Relaxed structures: P42/nmc HfO2(100) on Fd-3m Ge(111)

4 cells of HfO2(100) on 5 of Ge(111), with [010] along [1-21]; the film is strained by −2.8% and −2.9% in the plane and +2.5% along its normal. The learned potential PET-MAD placed the film on the substrate, for up to three pairs of terminations. DFT then relaxed up to 6 Å on each side of the interface, with the rest of the substrate held and the rest of the film rigid, and the same atoms of each slab alone.

The interface (70 Ge, 5 H, 44 Hf and 88 O atoms), relaxed in r2SCAN+rVV10:
207
Lattice="0 6.9296 0 -10.002 -3.4648 0 0 0 57.6" pbc="T T F"
H -7.991 -2.309 7.165
H -9.992 1.156 7.165
H -5.991 1.156 7.165
H -1.99 1.156 7.165
H -3.99 4.621 7.165
Ge -7.993 -2.308 8.707
Ge -9.993 1.157 8.707
Ge -5.992 1.157 8.707
Ge -1.992 1.157 8.707
Ge -3.992 4.622 8.707
Ge -9.994 -1.153 9.486
Ge -5.993 -1.153 9.486
Ge -7.994 2.312 9.486
Ge -3.993 2.312 9.486
Ge -1.992 5.776 9.486
Ge -9.995 -1.154 11.931
Ge -5.994 -1.154 11.931
Ge -7.994 2.31 11.931
Ge -3.993 2.311 11.931
Ge -1.993 5.775 11.931
Ge -7.995 0 12.753
Ge -3.994 0 12.753
Ge -9.995 3.465 12.753
Ge -5.994 3.465 12.753
Ge -1.993 3.465 12.753
Ge -8.002 0 15.202
Ge -4.001 0 15.202
Ge 0 0 15.202
Ge -6.001 3.465 15.202
Ge -2 3.465 15.202
Ge -8.002 -2.31 16.019
Ge -6.001 1.155 16.019
Ge -2 1.155 16.019
Ge -4.001 4.62 16.019
Ge 0 4.62 16.019
Ge -8.002 -2.31 18.469
Ge -6.001 1.155 18.469
Ge -2 1.155 18.469
Ge -4.001 4.62 18.469
Ge 0 4.62 18.469
Ge -6.001 -1.155 19.286
Ge -8.002 2.31 19.286
Ge -4.001 2.31 19.286
Ge 0 2.31 19.286
Ge -2 5.775 19.286
Ge -6.001 -1.155 21.736
Ge -8.002 2.31 21.736
Ge -4.001 2.31 21.736
Ge 0 2.31 21.736
Ge -2 5.775 21.736
Ge -8.002 0 22.552
Ge -4.001 0 22.552
Ge 0 0 22.552
Ge -6.001 3.465 22.552
Ge -2 3.465 22.552
Ge -7.98 -0.005 24.992
Ge -4.006 0.034 25.003
Ge -1.989 3.433 24.983
Ge -9.987 3.461 25.011
Ge -5.986 3.464 25.016
Ge -9.995 1.125 25.785
Ge -3.963 4.643 25.775
Ge -7.98 -2.304 25.858
Ge -1.99 1.132 25.877
Ge -6.021 1.158 25.916
Ge -0.062 4.509 28.196
Ge -3.878 4.712 28.184
Ge -7.927 -2.232 28.304
Ge -1.902 1.04 28.331
Ge -6.021 1.089 28.406
Ge -3.942 2.367 28.903
Ge -8.166 2.36 29.041
Ge -9.968 -1.206 29.247
Ge -5.858 -1.258 29.27
Ge -1.915 5.684 29.341
O -8.786 2.667 30.734
O -4.086 2.73 30.676
Hf -0.265 5.472 31.837
O -6.451 0.416 31.874
O -9.048 0.303 32.015
O -3.908 0.254 32.044
O -1.143 0.37 32.021
O -1.596 3.774 32.046
Hf -5.321 -1.234 32.067
Hf -5.162 1.997 32.091
Hf -0.33 2.225 32.058
O -6.198 3.807 32.189
Hf -7.772 0.38 33.548
O -8.937 -1.652 33.609
Hf -2.597 0.295 33.575
O -8.934 2.299 33.626
O -3.936 2.268 33.692
O -3.96 5.252 33.652
O -6.44 -1.199 33.879
O -1.44 1.998 33.935
Hf -7.395 3.785 33.901
O -1.409 5.582 33.889
O -6.44 1.906 33.969
Hf -2.445 3.81 33.987
O -8.519 0.319 35.506
O -3.503 0.313 35.475
O -6.057 3.811 35.539
Hf -9.952 -1.452 35.621
Hf -4.951 -1.372 35.624
Hf -4.969 2.028 35.631
Hf -9.945 2.11 35.596
O -1.04 3.799 35.616
O -8.511 3.801 35.669
O -3.55 3.789 35.718
O -1.004 0.324 35.777
O -5.952 0.32 35.895
O -8.933 -1.405 37.459
O -6.399 -1.405 37.461
Hf -7.477 0.327 37.459
Hf -2.476 0.327 37.459
O -8.933 2.06 37.459
O -6.399 2.06 37.461
O -3.932 2.06 37.459
O -1.397 2.06 37.461
Hf -7.477 3.791 37.459
Hf -2.476 3.792 37.459
O -3.932 5.525 37.459
O -1.397 5.524 37.461
Hf -9.949 -1.41 39.285
Hf -4.948 -1.41 39.285
O -8.494 0.319 39.285
O -6.027 0.322 39.287
O -3.493 0.319 39.285
O -1.026 0.322 39.287
Hf -9.949 2.055 39.285
Hf -4.948 2.055 39.285
O -8.494 3.784 39.285
O -6.027 3.787 39.287
O -3.493 3.784 39.285
O -1.026 3.787 39.287
O -8.933 -1.405 41.111
O -6.399 -1.405 41.114
Hf -7.477 0.327 41.111
Hf -2.476 0.327 41.111
O -8.933 2.06 41.111
O -6.399 2.06 41.114
O -3.932 2.06 41.111
O -1.397 2.06 41.114
Hf -7.477 3.791 41.111
Hf -2.476 3.792 41.111
O -3.932 5.525 41.111
O -1.397 5.524 41.114
Hf -9.949 -1.41 42.937
Hf -4.948 -1.41 42.937
O -8.494 0.319 42.938
O -6.027 0.322 42.939
O -3.493 0.319 42.938
O -1.026 0.322 42.939
Hf -9.949 2.055 42.937
Hf -4.948 2.055 42.937
O -8.494 3.784 42.938
O -6.027 3.787 42.939
O -3.493 3.784 42.938
O -1.026 3.787 42.939
O -8.933 -1.405 44.763
O -6.399 -1.405 44.766
Hf -7.477 0.327 44.764
Hf -2.476 0.327 44.764
O -8.933 2.06 44.763
O -6.399 2.06 44.766
O -3.932 2.06 44.763
O -1.397 2.06 44.766
Hf -7.477 3.791 44.764
Hf -2.476 3.792 44.764
O -3.932 5.525 44.763
O -1.397 5.524 44.766
Hf -5 -1.405 46.483
O -6.017 0.327 46.513
O -1.016 0.327 46.513
Hf -5 2.06 46.483
Hf 0.001 2.06 46.483
O -6.017 3.792 46.513
O -1.016 3.792 46.513
Hf 0.001 5.525 46.483
O -8.491 0.328 46.643
O -3.49 0.327 46.643
O -8.491 3.792 46.643
O -3.49 3.792 46.643
O -9.225 -1.406 48.445
O -4.224 -1.406 48.445
O -9.225 2.059 48.445
O -4.224 2.059 48.445
O -6.725 -1.406 48.492
O -6.725 2.059 48.492
O -1.724 2.059 48.492
O -1.724 5.524 48.492
Hf -7.895 0.326 48.72
Hf -2.894 0.326 48.72
Hf -7.895 3.791 48.72
Hf -2.894 3.791 48.72
Hf -5.436 -1.405 50.061
Hf -5.436 2.06 50.061
Hf -0.435 2.06 50.061
Hf -0.435 5.525 50.061
O -9.164 -3.137 50.325
O -9.164 0.327 50.325
O -4.163 0.327 50.325
O -4.163 3.792 50.325
O -6.587 0.327 50.41
O -1.586 0.327 50.41
O -6.587 3.792 50.41
O -1.586 3.792 50.41

The strained slab of P42/nmc HfO2(100) alone (44 Hf and 88 O atoms), relaxed in r2SCAN+rVV10:
132
Lattice="0 6.9296 0 -10.002 -3.4648 0 0 0 32" pbc="T T F"
O -6.549 0.328 6.719
O -1.548 0.328 6.719
O -6.549 3.793 6.719
O -1.548 3.793 6.719
O -9.122 -3.137 6.79
O -9.122 0.328 6.79
O -4.121 0.328 6.79
O -4.121 3.793 6.79
Hf -5.394 -1.405 7.055
Hf -5.394 2.06 7.055
Hf -0.393 2.06 7.055
Hf -0.393 5.525 7.055
Hf -7.849 0.328 8.397
Hf -2.848 0.328 8.397
Hf -7.849 3.793 8.397
Hf -2.848 3.793 8.397
O -6.677 -1.405 8.63
O -6.677 2.06 8.63
O -1.676 2.06 8.63
O -1.676 5.525 8.63
O -9.178 -1.405 8.663
O -4.177 -1.405 8.663
O -9.178 2.06 8.663
O -4.177 2.06 8.663
O -8.456 0.328 10.472
O -3.455 0.328 10.472
O -8.456 3.793 10.472
O -3.455 3.793 10.472
Hf -9.963 -1.405 10.62
Hf -4.962 -1.405 10.62
O -5.982 0.328 10.595
O -0.981 0.328 10.595
Hf -9.963 2.06 10.62
Hf -4.962 2.06 10.62
O -5.982 3.793 10.595
O -0.981 3.793 10.595
O -8.894 -1.404 12.347
O -6.359 -1.404 12.35
Hf -7.438 0.328 12.348
Hf -2.437 0.328 12.348
O -8.894 2.061 12.347
O -6.359 2.061 12.35
O -3.893 2.061 12.347
O -1.358 2.06 12.35
Hf -7.438 3.792 12.348
Hf -2.437 3.792 12.348
O -3.893 5.526 12.347
O -1.358 5.525 12.35
Hf -9.91 -1.409 14.173
Hf -4.909 -1.409 14.173
O -8.455 0.32 14.174
O -5.988 0.323 14.175
O -3.454 0.32 14.174
O -0.987 0.323 14.175
Hf -9.91 2.056 14.173
Hf -4.909 2.056 14.173
O -8.455 3.785 14.174
O -5.988 3.788 14.175
O -3.454 3.785 14.174
O -0.987 3.788 14.175
O -8.894 -1.404 15.999
O -6.359 -1.404 16.002
Hf -7.438 0.328 16
Hf -2.437 0.328 16
O -8.894 2.061 15.999
O -6.359 2.061 16.002
O -3.893 2.061 15.999
O -1.358 2.06 16.002
Hf -7.438 3.792 16
Hf -2.437 3.792 16
O -3.893 5.526 15.999
O -1.358 5.525 16.002
Hf -9.91 -1.409 17.826
Hf -4.909 -1.409 17.826
O -8.455 0.32 17.826
O -5.988 0.323 17.827
O -3.454 0.32 17.826
O -0.987 0.323 17.827
Hf -9.91 2.056 17.826
Hf -4.909 2.056 17.826
O -8.455 3.785 17.826
O -5.988 3.788 17.827
O -3.454 3.785 17.826
O -0.987 3.788 17.827
O -8.894 -1.404 19.651
O -6.359 -1.404 19.654
Hf -7.438 0.328 19.652
Hf -2.437 0.328 19.652
O -8.894 2.061 19.651
O -6.359 2.061 19.654
O -3.893 2.061 19.651
O -1.358 2.06 19.654
Hf -7.438 3.792 19.652
Hf -2.437 3.792 19.652
O -3.893 5.526 19.651
O -1.358 5.525 19.654
Hf -9.962 -1.404 21.371
Hf -4.961 -1.404 21.371
O -5.978 0.328 21.401
O -0.977 0.328 21.401
Hf -9.962 2.061 21.371
Hf -4.961 2.061 21.371
O -5.978 3.793 21.401
O -0.977 3.793 21.401
O -8.452 0.328 21.531
O -3.45 0.328 21.531
O -8.452 3.793 21.531
O -3.45 3.793 21.531
O -9.186 -1.405 23.333
O -4.185 -1.405 23.333
O -9.186 2.06 23.333
O -4.185 2.06 23.333
O -6.686 -1.405 23.38
O -6.686 2.06 23.38
O -1.685 2.06 23.38
O -1.685 5.525 23.38
Hf -7.856 0.327 23.608
Hf -2.855 0.327 23.608
Hf -7.856 3.792 23.608
Hf -2.855 3.792 23.608
Hf -5.397 -1.404 24.95
Hf -5.397 2.061 24.95
Hf -0.396 2.061 24.95
Hf -0.396 5.526 24.95
O -9.125 -3.136 25.213
O -9.125 0.328 25.213
O -4.124 0.328 25.213
O -4.124 3.793 25.213
O -6.548 0.328 25.299
O -1.547 0.328 25.299
O -6.548 3.793 25.299
O -1.547 3.793 25.299
